Relaxed structures: Fe(110) on BiOCl(001) (matlockite structure)

The metal film is strained to fit the substrate, and the learned potential PET-MAD placed it. DFT then relaxed the substrate's upper half and the film's two nearest planes, with the rest of the film rigid.

The substrate's slab alone (12 Bi, 12 Cl and 12 O atoms), relaxed in r2SCAN+rVV10:
36
Lattice="3.8868 3.8868 0 -7.7737 3.8868 0 0 0 31.5027" pbc="T T F"
Cl -5.833 3.884 5.5
Cl -1.946 3.884 5.5
Cl 1.941 3.884 5.5
Bi -0.002 1.941 6.869
Bi -3.889 5.828 6.869
Bi -0.002 5.828 6.869
O -1.945 1.941 8.122
O 1.941 1.941 8.122
O -3.888 3.884 8.122
O -0.002 3.884 8.122
O 3.885 3.884 8.122
O -1.945 5.828 8.122
Bi -5.833 3.884 9.376
Bi -1.946 3.884 9.376
Bi 1.941 3.884 9.376
Cl -3.887 1.943 10.712
Cl 0 1.943 10.712
Cl -3.887 5.83 10.712
Cl -5.83 3.887 12.913
Cl -1.943 3.887 12.913
Cl 1.943 3.887 12.913
Bi -0.001 1.941 14.247
Bi -3.888 5.828 14.247
Bi -0.001 5.828 14.247
O -1.945 1.941 15.5
O 1.942 1.941 15.5
O -3.888 3.885 15.5
O -0.001 3.885 15.5
O 3.886 3.885 15.5
O -1.945 5.828 15.5
Bi -5.832 3.885 16.752
Bi -1.945 3.885 16.752
Bi 1.942 3.885 16.752
Cl -0.001 1.941 18.121
Cl -3.888 5.828 18.121
Cl -0.001 5.828 18.121

The strained film alone (32 Fe atoms), relaxed in r2SCAN+rVV10:
32
Lattice="3.8868 3.8868 0 -7.7737 3.8868 0 0 0 31.5027" pbc="T T F"
Fe -1.378 1.315 20.367
Fe 0.566 3.258 20.367
Fe -1.863 3.744 20.367
Fe -4.293 4.23 20.367
Fe -6.722 4.716 20.367
Fe 0.08 5.687 20.367
Fe -2.349 6.173 20.367
Fe -4.779 6.659 20.367
Fe -0.409 2.289 22.402
Fe -2.838 2.775 22.402
Fe -5.268 3.261 22.402
Fe 1.534 4.233 22.402
Fe -0.895 4.719 22.402
Fe -3.324 5.205 22.402
Fe -5.754 5.69 22.402
Fe -3.81 7.634 22.402
Fe -1.37 1.306 24.452
Fe 0.574 3.25 24.452
Fe -1.855 3.736 24.452
Fe -4.285 4.222 24.452
Fe -6.714 4.707 24.452
Fe 0.088 5.679 24.452
Fe -2.341 6.165 24.452
Fe -4.771 6.651 24.452
Fe -0.398 2.278 26.471
Fe -2.827 2.764 26.471
Fe -5.256 3.25 26.471
Fe 1.546 4.222 26.471
Fe -0.884 4.707 26.471
Fe -3.313 5.193 26.471
Fe -5.742 5.679 26.471
Fe -3.799 7.623 26.471
